Relaxed structures from a DFT study of Ce in place of Hf at the 180° domain wall on (010) in polar orthorhombic (Pca21) Hf0.5Zr0.5O2

They can include metastable forms and reference structures, such as a clean host or a free molecule. Learned potentials proposed many of the starting structures, and made any amorphous part.

The defect with the wall at one place (CeHf27O112Zr28), relaxed in r2SCAN+rVV10:
168
Lattice="5.0629 5.2509 0 -5.0629 5.2509 0 0.001 0.0001 35.2089" pbc="T T T"
O -1.276 1.373 0.245
O -3.823 6.503 0.247
O 1.24 6.503 0.247
O -1.276 6.625 0.244
Hf 0.019 2.804 1.169
Zr -2.513 5.073 1.175
Zr 2.549 5.073 1.175
Hf 0.019 8.055 1.17
O 1.902 3.267 2.119
O -0.619 4.56 2.147
O 1.903 8.518 2.119
O -0.62 9.811 2.147
O -0.605 1.933 2.897
O -3.149 5.896 2.921
O 1.913 5.896 2.921
O -0.606 7.184 2.897
Hf 0.044 0.172 3.868
Hf 0.044 5.423 3.868
Zr -2.488 7.703 3.861
Zr 2.575 7.703 3.861
O -1.215 3.862 4.819
O -3.761 4.007 4.816
O 1.301 4.007 4.816
O -1.215 9.113 4.819
O 1.303 1.382 5.243
O -1.214 6.488 5.241
O 3.849 6.488 5.241
O 1.303 6.633 5.243
Hf 0.046 2.798 6.188
Zr -2.486 5.077 6.194
Zr 2.577 5.076 6.194
Hf 0.046 8.049 6.188
O -3.144 3.27 7.138
O 1.918 3.27 7.138
O -0.6 4.558 7.163
O -0.6 9.809 7.163
O -0.608 1.934 7.913
O -3.149 5.892 7.941
O 1.914 5.892 7.941
O -0.608 7.185 7.913
Hf 0.033 0.177 8.886
Hf 0.033 5.428 8.886
Zr -2.5 7.698 8.88
Zr 2.563 7.698 8.88
O 1.256 3.878 9.813
O -1.26 3.997 9.816
O 3.803 3.997 9.816
O 1.256 9.129 9.813
O 1.285 1.371 10.264
O -1.231 6.503 10.266
O 3.832 6.503 10.266
O 1.285 6.622 10.264
Hf -0.008 2.802 11.19
Zr -2.538 5.072 11.195
Zr 2.525 5.072 11.195
Hf -0.008 8.053 11.19
O -1.887 3.268 12.14
O -1.887 8.518 12.14
O 0.636 4.556 12.169
O 0.636 9.807 12.168
O 0.623 1.931 12.915
O -1.896 5.895 12.939
O 3.168 5.895 12.939
O 0.623 7.182 12.915
Hf -0.026 0.17 13.886
Hf -0.026 5.42 13.888
Zr -2.558 7.702 13.88
Zr 2.506 7.701 13.88
O 1.235 3.856 14.848
O -1.282 4.01 14.844
O 3.781 4.01 14.842
O 1.235 9.107 14.843
O -1.283 1.386 15.261
O -3.829 6.48 15.256
O 1.235 6.477 15.256
O -1.283 6.639 15.259
Hf -0.02 2.789 16.211
Zr -2.555 5.079 16.218
Zr 2.514 5.08 16.22
Hf -0.02 8.045 16.21
O -1.864 3.286 17.182
O 0.661 4.532 17.215
O -1.863 8.535 17.183
O 0.65 9.794 17.202
O 0.651 1.912 17.917
O -1.859 5.911 17.94
O 0.662 7.161 17.906
O 3.196 5.901 17.95
Hf -0.014 0.159 18.92
Hf -0.018 5.426 18.897
Zr -2.558 7.705 18.9
Zr 2.52 7.703 18.901
O 1.25 9.101 19.834
O 1.243 3.858 19.881
O -1.266 4.013 19.861
O 3.785 4.004 19.889
O -1.282 1.385 20.298
O -3.82 6.478 20.27
O 1.228 6.49 20.278
O -1.283 6.654 20.281
Hf -0.027 2.809 21.239
Zr -2.508 5.085 21.239
Zr 2.484 5.077 21.241
Hf -0.011 8.036 21.232
O -4.309 4.515 22.144
O -1.835 3.309 22.246
O 0.631 4.575 22.231
O -1.773 8.642 22.318
O 0.718 1.975 22.915
O -1.892 5.936 22.989
O 3.027 5.988 22.967
O 0.587 7.222 22.998
Ce -0.083 0.11 23.912
Hf -0.044 5.422 23.972
Zr -2.56 7.712 23.997
Zr 2.462 7.742 23.977
O 1.187 3.864 24.937
O -1.317 4.04 24.956
O 3.692 3.967 25.056
O 1.231 9.038 25.056
O 1.241 1.293 25.418
O -1.359 1.432 25.384
O 1.189 6.459 25.352
O -1.301 6.629 25.359
Hf -0.049 2.797 26.332
Zr -2.58 5.085 26.36
Zr 2.446 5.093 26.371
Hf -0.063 8.013 26.375
O -1.875 3.305 27.335
O 0.626 4.538 27.343
O 3.17 3.29 27.358
O 0.625 9.79 27.35
O 0.618 1.92 28.056
O -1.877 5.921 28.072
O 3.173 5.918 28.076
O 0.651 7.148 28.051
Hf -0.051 0.169 29.044
Zr 2.494 7.712 29.042
Hf -0.048 5.415 29.057
Zr -2.589 7.706 29.05
O 1.205 3.857 30.012
O -1.308 4.019 30.015
O 3.755 4.02 30.015
O 1.209 9.103 30.008
O -1.311 1.392 30.422
O -3.86 6.478 30.423
O 1.206 6.482 30.421
O -1.308 6.637 30.421
Hf -0.051 2.795 31.38
Zr -2.585 5.079 31.386
Zr 2.482 5.081 31.385
Hf -0.05 8.048 31.375
O -1.916 3.272 32.331
O 3.145 3.271 32.329
O 0.603 4.555 32.355
O 0.604 9.805 32.356
O 0.617 1.932 33.1
O -1.906 5.894 33.128
O 3.159 5.894 33.128
O 0.617 7.184 33.099
Hf -0.025 0.178 34.076
Hf -0.025 5.43 34.075
Zr -2.554 7.699 34.069
Zr 2.507 7.698 34.07
O -1.246 3.879 35.003
O -3.793 3.998 35.005
O 1.269 3.998 35.005
O -1.246 9.131 35.003

The defect with the wall at one place (CeHf27O112Zr28), relaxed in r2SCAN+rVV10:
168
Lattice="5.0629 5.2509 0 -5.0629 5.2509 0 0.001 0.0001 35.2089" pbc="T T T"
O -1.223 1.37 0.213
O -3.771 6.502 0.216
O 1.292 6.502 0.216
O -1.223 6.621 0.213
Hf 0.07 2.801 1.139
Zr -2.463 5.071 1.144
Zr 2.6 5.071 1.145
Hf 0.07 8.051 1.139
O -3.114 3.266 2.089
O 1.949 3.266 2.09
O -0.574 4.555 2.118
O -0.573 9.807 2.117
O -0.561 1.931 2.864
O -3.106 5.894 2.888
O 1.958 5.894 2.889
O -0.561 7.181 2.864
Hf 0.088 0.169 3.836
Hf 0.088 5.42 3.837
Zr -2.444 7.7 3.829
Zr 2.62 7.702 3.83
O -1.173 3.856 4.797
O -3.719 4.01 4.791
O 1.344 4.009 4.793
O -1.173 9.107 4.792
O -1.172 1.228 5.205
O -1.173 6.477 5.205
O -3.718 6.637 5.21
O 1.345 6.638 5.208
Hf 0.082 2.789 6.16
Zr -2.452 5.079 6.17
Zr 2.617 5.078 6.167
Hf 0.082 8.044 6.159
O -3.138 3.284 7.133
O 1.925 3.286 7.131
O -0.6 4.531 7.164
O -0.588 9.794 7.152
O -0.589 1.911 7.866
O -3.134 5.901 7.9
O 1.921 5.911 7.889
O -0.599 7.16 7.855
Hf 0.08 5.426 8.846
Zr 2.62 7.704 8.849
Hf 0.076 0.158 8.87
Zr -2.457 7.703 8.851
O -1.181 3.858 9.831
O -3.722 4.005 9.838
O 1.328 4.014 9.811
O -1.187 9.101 9.784
O -1.181 1.227 10.219
O -1.166 6.489 10.227
O -3.719 6.636 10.247
O 1.345 6.654 10.23
Hf 0.089 2.809 11.189
Zr -2.421 5.078 11.189
Zr 2.57 5.086 11.189
Hf 0.074 8.037 11.182
O -0.692 9.768 12.093
O 1.897 3.31 12.195
O -0.569 4.576 12.18
O -3.229 3.393 12.268
O -0.655 1.976 12.864
O 1.955 5.937 12.939
O -2.966 5.989 12.918
O -0.524 7.222 12.947
Ce -4.918 5.363 13.861
Hf 0.106 5.422 13.922
Zr -2.399 7.742 13.926
Zr 2.622 7.713 13.947
O -1.124 3.865 14.886
O 1.38 4.04 14.906
O -3.63 3.967 15.006
O -1.168 9.038 15.005
O -1.127 6.459 15.301
O 1.363 6.63 15.309
O -3.642 6.684 15.333
O -1.179 1.294 15.367
Hf 0.111 2.797 16.282
Zr -2.383 5.093 16.322
Zr 2.642 5.086 16.308
Hf 0.125 8.014 16.325
O -3.108 3.29 17.308
O 1.937 3.304 17.284
O -0.565 4.538 17.292
O -0.563 9.79 17.3
O -0.555 1.92 18.006
O -3.11 5.917 18.026
O 1.939 5.921 18.022
O -0.589 7.148 18
Hf 0.113 0.168 18.994
Hf 0.111 5.415 19.007
Zr -2.432 7.712 18.992
Zr 2.651 7.706 18.999
O -1.142 3.857 19.961
O -3.692 4.019 19.965
O 1.371 4.019 19.964
O -1.147 9.103 19.958
O -1.141 1.227 20.372
O -1.144 6.482 20.371
O -3.689 6.642 20.372
O 1.371 6.636 20.371
Hf 0.114 2.794 21.33
Zr -2.419 5.08 21.334
Zr 2.647 5.078 21.336
Hf 0.113 8.047 21.325
O -3.083 3.27 22.279
O 1.978 3.271 22.281
O -0.541 4.554 22.305
O -0.541 9.804 22.305
O -0.554 1.931 23.05
O -0.554 7.182 23.049
O -3.096 5.893 23.078
O 1.969 5.892 23.078
Hf 0.088 0.176 24.026
Hf 0.088 5.428 24.025
Zr -2.445 7.697 24.02
Zr 2.617 7.697 24.019
O 1.309 3.877 24.952
O -1.206 3.996 24.955
O 1.309 9.128 24.952
O -1.207 9.247 24.955
O -1.178 1.25 25.405
O -1.178 6.501 25.405
O -3.725 6.622 25.403
O 1.338 6.623 25.403
Hf 0.043 2.802 26.328
Zr -2.487 5.07 26.333
Zr 2.575 5.071 26.333
Hf 0.042 8.053 26.328
O -1.841 3.265 27.277
O -4.381 4.557 27.306
O 0.681 4.558 27.306
O -1.841 8.516 27.277
O 0.668 1.931 28.055
O -1.851 5.894 28.079
O 3.212 5.894 28.079
O 0.668 7.181 28.055
Hf 0.019 0.17 29.026
Hf 0.019 5.421 29.026
Zr -2.513 7.7 29.019
Zr 2.55 7.7 29.019
O 1.277 3.86 29.978
O -1.239 4.005 29.975
O 3.824 4.005 29.975
O 1.277 9.111 29.978
O -1.24 1.38 30.402
O -3.787 6.486 30.399
O 1.276 6.486 30.399
O -1.24 6.63 30.402
Hf 0.016 2.795 31.346
Hf 0.016 8.046 31.346
Zr -2.515 5.074 31.352
Zr 2.548 5.074 31.352
O -1.856 3.268 32.297
O 0.662 4.556 32.322
O -1.856 8.519 32.297
O 0.662 9.807 32.322
O 0.671 1.932 33.072
O -1.851 5.89 33.099
O 3.211 5.89 33.099
O 0.671 7.183 33.072
Hf 0.03 0.176 34.044
Hf 0.03 5.427 34.044
Zr -2.5 7.696 34.038
Zr 2.563 7.696 34.038
O -1.193 3.877 34.971
O -3.741 3.995 34.974
O 1.322 3.995 34.974
O -1.193 9.127 34.971

The defect with the wall at one place (CeHf27O112Zr28), relaxed in r2SCAN+rVV10:
168
Lattice="5.0629 5.2509 0 -5.0629 5.2509 0 0.001 0.0001 35.2089" pbc="T T T"
O -1.269 1.37 0.231
O -3.817 6.5 0.234
O 1.246 6.5 0.234
O -1.269 6.621 0.231
Hf 0.026 2.801 1.156
Zr -2.507 5.07 1.161
Zr 2.556 5.07 1.161
Hf 0.026 8.052 1.156
O 1.909 3.264 2.105
O -0.613 4.557 2.133
O 1.909 8.515 2.105
O -0.613 9.808 2.133
O -0.599 1.93 2.883
O -3.143 5.893 2.908
O 1.92 5.893 2.908
O -0.599 7.181 2.883
Zr -2.482 7.7 3.847
Zr 2.581 7.7 3.847
Hf 0.05 0.169 3.854
Hf 0.05 5.42 3.854
O -1.209 3.86 4.805
O -3.755 4.005 4.803
O 1.308 4.005 4.803
O -1.209 9.111 4.805
O 1.309 1.379 5.23
O -1.207 6.486 5.227
O 3.856 6.486 5.228
O 1.309 6.63 5.23
Hf 0.052 2.796 6.174
Zr -2.479 5.074 6.181
Zr 2.583 5.074 6.18
Hf 0.052 8.046 6.174
O -3.137 3.268 7.124
O 1.925 3.268 7.125
O -0.593 4.556 7.15
O -0.593 9.808 7.149
O -0.602 1.933 7.9
O -3.143 5.89 7.927
O 1.921 5.89 7.927
O -0.601 7.184 7.9
Hf 0.039 0.176 8.871
Hf 0.039 5.427 8.873
Zr -2.494 7.697 8.866
Zr 2.569 7.696 8.866
O 1.263 3.878 9.801
O -1.254 3.996 9.802
O 3.809 3.997 9.8
O 1.263 9.129 9.797
O 1.291 1.372 10.249
O 1.291 6.622 10.249
O -1.225 6.502 10.253
O 3.838 6.502 10.254
Hf -0.003 2.8 11.175
Zr -2.535 5.071 11.18
Zr 2.533 5.072 11.183
Hf -0.002 8.056 11.174
O -1.883 3.267 12.123
O -1.883 8.516 12.124
O 0.633 9.815 12.147
O 0.643 4.553 12.158
O 0.622 1.931 12.903
O -1.886 5.896 12.925
O 3.169 5.886 12.935
O 0.632 7.18 12.893
Hf -0.016 0.163 13.885
Hf -0.019 5.43 13.862
Zr -2.559 7.701 13.864
Zr 2.518 7.7 13.866
O 1.244 3.865 14.838
O -1.265 4.006 14.819
O 3.786 3.997 14.846
O 1.251 9.108 14.791
O -3.817 6.483 15.238
O 1.231 6.494 15.245
O -1.281 6.649 15.249
O -1.279 1.38 15.266
Hf -0.025 2.81 16.2
Zr -2.506 5.083 16.2
Zr 2.485 5.076 16.2
Hf -0.01 8.037 16.192
O -4.312 4.519 17.101
O -1.838 3.308 17.205
O 0.628 4.577 17.189
O -1.775 8.641 17.277
O 0.713 1.978 17.879
O 3.022 5.985 17.931
O -1.897 5.934 17.953
O 0.582 7.224 17.96
Ce -0.083 0.11 18.872
Hf -0.045 5.421 18.933
Zr 2.461 7.74 18.938
Zr -2.56 7.711 18.958
O 1.186 3.864 19.898
O -1.317 4.038 19.916
O 3.692 3.965 20.017
O 1.23 9.037 20.017
O -1.359 1.431 20.345
O 1.189 6.457 20.313
O -1.301 6.628 20.321
O 1.241 1.292 20.378
Hf -0.049 2.796 21.293
Zr -2.58 5.084 21.32
Zr 2.446 5.091 21.332
Hf -0.063 8.012 21.336
O -1.872 3.304 22.297
O 3.174 3.29 22.322
O 0.629 4.534 22.306
O 0.629 9.786 22.314
O 0.618 1.916 23.015
O -1.876 5.92 23.031
O 3.173 5.917 23.035
O 0.652 7.145 23.01
Hf -0.054 0.165 24.004
Hf -0.052 5.411 24.018
Zr -2.592 7.705 24.01
Zr 2.491 7.712 24.002
O 1.202 3.85 24.979
O -1.311 4.022 24.983
O 3.751 4.023 24.984
O 1.206 9.096 24.976
O -1.314 1.397 25.38
O -3.863 6.468 25.38
O 1.204 6.473 25.379
O -1.311 6.642 25.378
Hf -0.05 2.788 26.345
Zr 2.482 5.083 26.35
Hf -0.049 8.04 26.34
Zr -2.585 5.08 26.351
O -1.889 3.285 27.317
O 0.632 4.533 27.343
O -1.89 8.535 27.315
O 0.633 9.783 27.343
O 0.635 1.908 28.043
O 0.635 7.16 28.042
O -1.886 5.91 28.07
O 3.179 5.911 28.069
Hf -0.042 0.164 29.04
Hf -0.043 5.416 29.039
Zr -2.574 7.704 29.032
Zr 2.488 7.703 29.033
O 1.214 3.852 29.999
O -1.302 4.012 29.997
O 3.761 4.012 29.997
O 1.215 9.102 30
O -1.304 1.384 30.412
O -3.85 6.479 30.41
O 1.212 6.479 30.409
O -1.304 6.636 30.412
Hf -0.044 2.793 31.364
Zr -2.575 5.076 31.371
Zr 2.487 5.076 31.371
Hf -0.044 8.044 31.365
O -1.91 3.269 32.317
O 3.153 3.269 32.317
O 0.609 4.553 32.341
O 0.609 9.804 32.341
O 0.623 1.93 33.087
O -1.9 5.89 33.115
O 3.163 5.89 33.115
O 0.623 7.181 33.087
Hf -0.019 0.175 34.062
Hf -0.019 5.426 34.062
Zr -2.549 7.695 34.056
Zr 2.514 7.695 34.056
O -1.24 3.876 34.989
O -3.787 3.995 34.991
O 1.276 3.995 34.992
O -1.24 9.127 34.989

The defect with the wall at one place (CeHf27O112Zr28), relaxed in r2SCAN+rVV10:
168
Lattice="5.0629 5.2509 0 -5.0629 5.2509 0 0.001 0.0001 35.2089" pbc="T T T"
O -1.27 1.371 0.231
O -3.817 6.501 0.233
O 1.245 6.501 0.233
O -1.27 6.622 0.231
Hf 0.025 2.801 1.156
Zr -2.508 5.071 1.162
Zr 2.555 5.071 1.162
Hf 0.025 8.052 1.156
O 1.905 3.266 2.107
O -0.617 4.556 2.135
O 1.905 8.517 2.107
O -0.617 9.806 2.136
O -0.602 1.929 2.882
O -3.146 5.894 2.906
O 1.917 5.894 2.906
O -0.602 7.18 2.882
Zr -2.481 7.701 3.847
Zr 2.582 7.701 3.847
Hf 0.05 0.168 3.854
Hf 0.05 5.419 3.854
O -1.208 3.855 4.812
O -3.755 4.01 4.81
O 1.308 4.01 4.81
O -1.208 9.106 4.812
O 1.309 1.386 5.226
O -1.207 6.479 5.224
O 3.855 6.479 5.224
O 1.309 6.637 5.226
Hf 0.049 2.791 6.178
Zr -2.482 5.078 6.185
Zr 2.58 5.078 6.185
Hf 0.049 8.042 6.179
O 1.895 3.284 7.149
O 1.896 8.534 7.149
O -0.624 4.538 7.175
O -0.625 9.788 7.176
O -0.623 1.912 7.882
O -3.165 5.91 7.908
O 1.899 5.908 7.909
O -0.622 7.163 7.883
Hf 0.053 0.166 8.874
Hf 0.053 5.415 8.877
Zr -2.478 7.703 8.869
Zr 2.584 7.703 8.869
O -1.202 3.852 9.832
O -3.751 4.012 9.828
O 1.315 4.01 9.832
O -1.202 9.104 9.837
O 1.315 1.384 10.247
O -1.2 6.48 10.246
O 3.863 6.479 10.247
O 1.315 6.632 10.248
Hf 0.057 2.791 11.202
Zr -2.474 5.074 11.204
Zr 2.592 5.073 11.206
Hf 0.061 8.046 11.2
O -3.124 3.259 12.137
O 1.922 3.271 12.152
O -0.59 4.553 12.175
O -0.592 9.802 12.186
O -0.596 1.926 12.929
O -3.141 5.889 12.946
O -0.604 7.178 12.919
O 1.918 5.887 12.953
Hf 0.048 0.167 13.914
Hf 0.041 5.43 13.889
Zr -2.496 7.694 13.887
Zr 2.576 7.693 13.885
O 1.267 3.883 14.832
O -1.243 3.992 14.821
O 3.809 3.979 14.845
O 1.277 9.119 14.781
O 1.299 1.381 15.271
O -1.221 6.511 15.278
O 3.839 6.494 15.3
O 1.291 6.626 15.276
Hf -0.008 2.816 16.202
Zr -2.493 5.065 16.208
Zr 2.501 5.067 16.206
Hf 0 8.041 16.193
O -4.35 4.552 17.064
O -1.867 3.282 17.186
O 0.599 4.598 17.17
O -1.811 8.614 17.253
O 0.677 2.003 17.916
O -1.93 5.913 17.979
O 2.99 5.957 17.965
O 0.555 7.248 17.984
Ce -0.076 0.116 18.876
Hf -0.044 5.427 18.937
Zr 2.462 7.731 18.947
Zr -2.561 7.709 18.964
O 1.193 3.874 19.897
O -1.31 4.031 19.913
O 3.7 3.961 20.012
O 1.238 9.044 20.016
O 1.193 6.464 20.32
O -1.296 6.624 20.327
O 1.247 1.298 20.388
O -1.352 1.426 20.354
Hf -0.043 2.8 21.294
Zr -2.573 5.085 21.32
Zr 2.453 5.091 21.331
Hf -0.058 8.015 21.336
O -1.87 3.305 22.296
O 0.631 4.538 22.305
O -1.888 8.542 22.319
O 0.63 9.79 22.312
O 0.618 1.921 23.019
O -1.876 5.921 23.034
O 3.173 5.917 23.038
O 0.651 7.15 23.013
Hf -0.051 0.168 24.004
Hf -0.049 5.414 24.019
Zr -2.589 7.707 24.011
Zr 2.494 7.713 24.003
O 1.205 3.853 24.979
O -1.308 4.024 24.982
O 3.754 4.024 24.983
O 1.209 9.099 24.975
O -1.311 1.399 25.381
O -3.859 6.471 25.381
O 1.207 6.475 25.38
O -1.308 6.644 25.379
Hf -0.048 2.79 26.345
Zr 2.485 5.084 26.35
Hf -0.046 8.043 26.34
Zr -2.582 5.082 26.351
O -1.887 3.287 27.316
O 0.634 4.536 27.343
O -1.888 8.537 27.315
O 0.634 9.786 27.343
O 0.636 1.911 28.043
O 0.636 7.162 28.042
O -1.884 5.912 28.07
O 3.18 5.913 28.069
Hf -0.041 0.166 29.04
Hf -0.041 5.418 29.039
Zr -2.572 7.706 29.032
Zr 2.489 7.705 29.033
O 1.216 3.853 29.999
O -1.301 4.014 29.996
O 3.762 4.014 29.997
O 1.216 9.104 29.999
O -1.302 1.386 30.411
O -3.849 6.481 30.409
O 1.214 6.481 30.409
O -1.302 6.637 30.411
Hf -0.043 2.794 31.364
Zr -2.575 5.077 31.371
Zr 2.488 5.077 31.371
Hf -0.044 8.045 31.365
O -1.91 3.27 32.316
O 3.153 3.27 32.316
O 0.609 4.554 32.341
O 0.609 9.805 32.341
O 0.623 1.931 33.086
O -1.899 5.892 33.115
O 3.163 5.892 33.115
O 0.623 7.182 33.086
Hf -0.019 0.176 34.062
Hf -0.019 5.427 34.062
Zr -2.549 7.696 34.056
Zr 2.514 7.696 34.056
O -1.24 3.877 34.989
O -3.788 3.996 34.992
O 1.275 3.996 34.992
O -1.24 9.128 34.989

The defect with the wall at one place (CeHf27O112Zr28), relaxed in r2SCAN+rVV10:
168
Lattice="5.0629 5.2509 0 -5.0629 5.2509 0 0.001 0.0001 35.2089" pbc="T T T"
O -1.216 1.372 0.226
O -3.763 6.503 0.229
O 1.3 6.503 0.229
O -1.216 6.623 0.226
Hf 0.077 2.802 1.152
Zr -2.456 5.073 1.158
Zr 2.607 5.073 1.158
Hf 0.077 8.053 1.152
O -3.107 3.268 2.103
O 1.955 3.268 2.103
O -0.567 4.557 2.131
O -0.567 9.808 2.131
O -0.554 1.932 2.877
O -3.099 5.896 2.902
O 1.965 5.896 2.902
O -0.554 7.183 2.877
Hf 0.095 0.171 3.85
Hf 0.095 5.422 3.85
Zr -2.437 7.703 3.843
Zr 2.626 7.703 3.843
O -1.166 3.857 4.808
O -3.712 4.011 4.806
O 1.35 4.012 4.806
O -1.166 9.108 4.808
O -1.165 1.229 5.219
O -1.165 6.479 5.219
O -3.712 6.64 5.222
O 1.351 6.64 5.222
Hf 0.088 2.792 6.174
Zr -2.443 5.08 6.181
Zr 2.62 5.081 6.181
Hf 0.088 8.043 6.174
O -3.133 3.288 7.147
O 1.93 3.288 7.147
O -0.591 4.536 7.174
O -0.59 9.788 7.172
O -0.589 1.913 7.876
O -3.133 5.911 7.902
O 1.931 5.911 7.902
O -0.589 7.164 7.876
Hf 0.087 0.166 8.869
Hf 0.087 5.417 8.871
Zr -2.444 7.705 8.863
Zr 2.619 7.706 8.864
O -1.171 3.85 9.838
O -3.717 4.018 9.831
O 1.346 4.017 9.834
O -1.171 9.101 9.833
O -1.169 1.225 10.236
O -1.17 6.473 10.237
O -3.716 6.642 10.242
O 1.347 6.643 10.24
Hf 0.085 2.788 11.198
Zr -2.45 5.081 11.207
Zr 2.62 5.08 11.205
Hf 0.084 8.044 11.197
O -3.136 3.283 12.169
O 1.928 3.285 12.167
O -0.598 4.531 12.201
O -0.586 9.794 12.189
O -0.59 1.911 12.902
O -3.136 5.9 12.936
O 1.92 5.911 12.927
O -0.601 7.159 12.892
Hf 0.073 0.158 13.908
Hf 0.077 5.426 13.884
Zr -2.461 7.701 13.887
Zr 2.617 7.703 13.886
O 1.326 4.008 14.839
O -1.19 9.102 14.815
O -1.184 3.86 14.863
O -3.725 3.998 14.868
O -1.183 1.234 15.259
O -1.168 6.494 15.267
O -3.721 6.626 15.287
O 1.343 6.647 15.271
Hf 0.091 2.81 16.224
Zr -2.42 5.071 16.222
Zr 2.571 5.078 16.218
Hf 0.074 8.037 16.216
O -0.658 9.794 17.099
O 1.932 3.288 17.2
O -0.541 4.592 17.192
O -3.204 3.375 17.283
O -0.634 1.999 17.922
O 1.963 5.909 17.989
O -2.945 5.969 17.972
O -0.512 7.245 18.004
Ce -4.923 5.357 18.893
Hf 0.071 5.429 18.96
Zr -2.425 7.738 18.966
Zr 2.599 7.677 18.977
O 1.3 3.894 19.894
O -1.204 4.002 19.903
O 1.369 9.042 20.031
O -1.236 9.193 19.987
O 1.322 6.573 20.349
O -1.21 1.305 20.403
O -1.17 6.5 20.355
O -3.672 6.656 20.38
Hf 0.054 2.804 21.291
Zr -2.457 5.068 21.33
Zr 2.571 5.081 21.323
Hf 0.043 8.014 21.336
O -1.793 3.291 22.288
O -4.366 4.556 22.292
O 0.704 4.556 22.288
O -1.817 8.527 22.295
O 0.689 1.927 23.024
O 0.709 7.168 23.038
O -1.811 5.908 23.058
O 3.227 5.9 23.063
Hf 0.03 0.169 24.002
Hf 0.037 5.414 24.019
Zr -2.505 7.704 24.01
Zr 2.574 7.706 24.01
O 1.288 3.856 24.974
O -1.225 4.017 24.978
O 3.837 4.016 24.976
O 1.291 9.105 24.97
O -1.227 1.393 25.386
O -3.777 6.477 25.379
O 1.29 6.479 25.386
O -1.225 6.639 25.384
Hf 0.033 2.792 26.342
Zr -2.501 5.082 26.346
Zr 2.566 5.081 26.347
Hf 0.034 8.044 26.337
O -1.812 3.286 27.312
O -4.355 4.538 27.337
O 0.709 4.538 27.338
O -1.813 8.536 27.311
O 0.707 1.912 28.042
O 0.705 7.165 28.043
O -1.815 5.912 28.069
O 3.25 5.913 28.069
Hf 0.029 0.167 29.037
Hf 0.028 5.419 29.035
Zr -2.503 7.706 29.029
Zr 2.559 7.706 29.029
O 1.284 3.854 29.995
O -1.233 4.014 29.992
O 3.83 4.014 29.992
O 1.283 9.106 29.995
O -1.235 1.386 30.409
O -3.782 6.483 30.407
O 1.281 6.483 30.407
O -1.235 6.637 30.409
Hf 0.022 2.796 31.36
Zr -2.509 5.078 31.367
Zr 2.553 5.078 31.367
Hf 0.022 8.047 31.361
O -1.847 3.271 32.312
O -4.392 4.557 32.337
O 0.671 4.557 32.337
O -1.847 8.522 32.312
O 0.681 1.933 33.083
O -1.841 5.893 33.111
O 3.222 5.893 33.111
O 0.681 7.183 33.083
Hf 0.037 0.177 34.058
Hf 0.038 5.428 34.058
Zr -2.493 7.698 34.052
Zr 2.57 7.698 34.052
O -1.186 3.879 34.985
O -3.733 3.997 34.988
O 1.33 3.997 34.988
O -1.186 9.13 34.985
